Relaxed structures: P4/mmm CoPt(101) on Pm-3m TmTl(111)

2 cells of CoPt(101) on 1 of TmTl(111), with [1-1-1] along [10-1]; the film is strained by −0.7% and −1.9% in the plane and +1.4% along its normal. The learned potential PET-MAD placed the film on the substrate, for up to three pairs of terminations. DFT then relaxed up to 6 Å on each side of the interface, with the rest of the substrate held and the rest of the film rigid, and the same atoms of each slab alone.

The interface (12 Co, 12 Pt, 6 Tl and 6 Tm atoms), relaxed in r2SCAN+rVV10:
36
Lattice="5.243 0 0 -2.6215 4.5405 0 0 0 38.4" pbc="T T F"
Tm 0.002 0.001 6.838
Tl 0.002 3.027 7.361
Tm 2.622 1.512 8.756
Tl 0.001 0.001 9.955
Tm -0.001 3.025 10.966
Tl 2.621 1.514 12.123
Tm 0 0 13.193
Tl 0.003 3.026 14.36
Tm 2.634 1.507 15.356
Tl -2.58 4.517 16.502
Tm 0.058 2.994 18.139
Tl 2.704 1.466 18.327
Pt 5.038 0.117 20.31
Pt 1.208 2.328 20.526
Co 2.39 0.014 20.604
Co 3.803 2.461 20.603
Co 1.118 0.805 22.663
Pt 3.764 0.854 22.686
Co 2.483 3.169 22.658
Pt -0.122 3.097 22.752
Co -0.223 1.641 24.924
Pt 2.414 1.632 24.863
Pt -1.526 3.907 24.867
Co 1.089 3.911 24.922
Co 2.42 0.114 27.064
Pt 5.041 0.114 27.064
Pt 1.109 2.384 27.064
Co 3.731 2.384 27.064
Co 1.078 0.889 29.264
Pt 3.699 0.889 29.264
Pt -0.233 3.159 29.264
Co 2.388 3.159 29.264
Co -0.265 1.664 31.463
Pt 2.357 1.664 31.463
Pt -1.576 3.934 31.463
Co 1.046 3.934 31.463

The strained slab of P4/mmm CoPt(101) alone (12 Co and 12 Pt atoms), relaxed in r2SCAN+rVV10:
24
Lattice="5.243 0 0 -2.6215 4.5405 0 0 0 24" pbc="T T F"
Pt 5.137 0.062 6.537
Pt 1.204 2.33 6.537
Co 2.475 0.084 6.594
Co 3.777 2.359 6.626
Co 1.125 0.863 8.706
Co 2.439 3.131 8.693
Pt 3.761 0.85 8.752
Pt -0.167 3.127 8.752
Co -0.203 1.63 10.916
Pt 2.419 1.631 10.911
Pt -1.514 3.899 10.911
Co 1.102 3.903 10.926
Co 2.398 0.128 13.1
Pt 5.02 0.128 13.1
Pt 1.088 2.398 13.1
Co 3.709 2.398 13.1
Co 1.056 0.903 15.299
Pt 3.678 0.903 15.299
Pt -0.255 3.173 15.299
Co 2.367 3.173 15.299
Co -0.286 1.678 17.498
Pt 2.335 1.678 17.498
Pt -1.597 3.948 17.498
Co 1.024 3.948 17.498

The interface (12 Co, 12 Pt, 6 Tl and 6 Tm atoms), relaxed in r2SCAN+rVV10:
36
Lattice="5.243 0 0 -2.6215 4.5405 0 0 0 38.4" pbc="T T F"
Tl 0.002 3.034 6.768
Tm 2.623 1.516 7.709
Tl 5.239 0 8.617
Tm -0.003 3.026 9.966
Tl 2.622 1.516 11.034
Tm 0 0 12.162
Tl 0 3.027 13.233
Tm 2.635 1.516 14.569
Tl 0.02 0 15.362
Tm 0.033 3.028 16.684
Tl 2.692 1.527 18.107
Tm 0.061 0.006 18.457
Pt -0.012 2.991 19.348
Pt 1.486 0.823 20.638
Co 4.027 0.757 20.709
Co 2.707 3.05 20.702
Pt 0.114 0.025 22.789
Co 2.729 0.005 22.775
Pt -1.153 2.322 22.777
Co 1.401 2.303 22.776
Co 0.102 1.508 24.995
Pt 2.735 1.536 24.969
Co -1.223 3.808 24.993
Pt 1.401 3.793 24.958
Pt 1.439 0.791 27.153
Co 4.06 0.791 27.153
Pt 0.128 3.061 27.153
Co 2.75 3.061 27.153
Pt 0.096 0.016 29.352
Co 2.718 0.016 29.352
Pt -1.214 2.286 29.352
Co 1.407 2.286 29.352
Co 0.065 1.511 31.551
Pt 2.686 1.511 31.551
Co -1.246 3.781 31.551
Pt 1.376 3.781 31.551
